Crystal record: TlRbSn2O3 (R-3m)

TlRbSn2O3 was built from CsRbSn2O3 (R-3m; itself a constructed crystal) by replacing Cs by Tl.

Structure relaxed by HSE06 in the program VASP. Relaxed separately: r2SCAN (VASP) and the machine-learned potential MACE-MPA-0.

Computing times, on virtual CPUs of a shared Intel Xeon server
Method | k-points | One run
HSE06 (VASP) | 2×2×2 | not given
r2SCAN (VASP) | 5×5×5 | not given
rSCAN (GPAW) | 5×5×5 | 8.3 min on 2 CPUs
DD-PBE0 (VASP) | 3×3×3 | not given
HSE06+BSE (VASP) | 6×6×6 | not given
MACE-MPA-0 | n/a | under 1 s on 1 CPU
One run is the wall time to compute the 7-atom cell from scratch, at fixed geometry with those k-points, plus any analysis of its bands, orbitals and charges, which differs between methods. One run of DD-PBE0 (VASP) leaves out the run for its permittivity. Semilocal runs correct the energies, forces and stresses of HSE06 (VASP) for a coarse k-mesh, and a single run's time leaves them out. The time of a method with +BSE in its name includes its semilocal bands and screening, but not the run whose gap it borrows.

A machine-learned potential finds that this structure, once disturbed, distorts and gains at least 14 meV per atom. Spin-orbit coupling is left out of the properties listed below, though the crystal holds Tl. Optical values are for the mean permittivity over polarisations, from direct transitions, broadened by 0.1 eV or more, and lack excitons, local fields and phonons. They have a k-mesh of their own (10×10×10), which can leave them a few per cent off. For HSE06 they come from its own bands, often on a coarser mesh. The onset of absorption is not the band gap. In tests on known crystals, it was typically 23% too low in PBEsol and 8% too low in r2SCAN, but 9% too high with the hybrid HSE06. In tests on transparent crystals, the index at 589 nm was typically 11% too high in PBEsol and 6% too high in r2SCAN, and 3 or 4% off with the hybrid HSE06. The HSE06 k-mesh is coarse, which can put its gap about 0.1 eV off.

The crystal is trigonal (R-3m). Its primitive cell in POSCAR format:
TlRbSn2O3
1.0
1.7566 5.0286 -3.0425
-3.5131 5.0286 0
1.7566 5.0286 3.0425
O Rb Sn Tl
3 1 2 1
Direct
0 0 0.5
0.5 0 0
0 0.5 0
0.5 0.5 0.5
0.2363 0.2363 0.2363
0.7637 0.7637 0.7637
0 0 0

At 0 K, MACE-MPA-0 finds it unstable, with imaginary vibration at the zone centre (down to 76i cm⁻¹).

Property | Method and value
Band gap (eV) | HSE06 gives 1.30, r2SCAN gives 0.99
Formation energy (eV/atom) | HSE06 gives −1.186, r2SCAN gives −1.328, MACE-MPA-0 gives −1.312
Volume per atom (Å³) | HSE06 gives 23.03, r2SCAN gives 22.65, MACE-MPA-0 gives 24.37
Onset of strong absorption (10 per μm), in eV | HSE06 gives 2.25, r2SCAN gives 1.94
Reflectance at 589 nm (%) | HSE06 gives 24.0, r2SCAN gives 28.7
Refractive index at 589 nm | HSE06 gives 2.92, r2SCAN gives 2.99

In HSE06 the gap is indirect; the valence edge is mainly O p, Sn p and Sn s; the conduction edge is mainly Tl p and Sn p. PBEsol in the program GPAW disagrees on the band gap, giving 0.66 eV.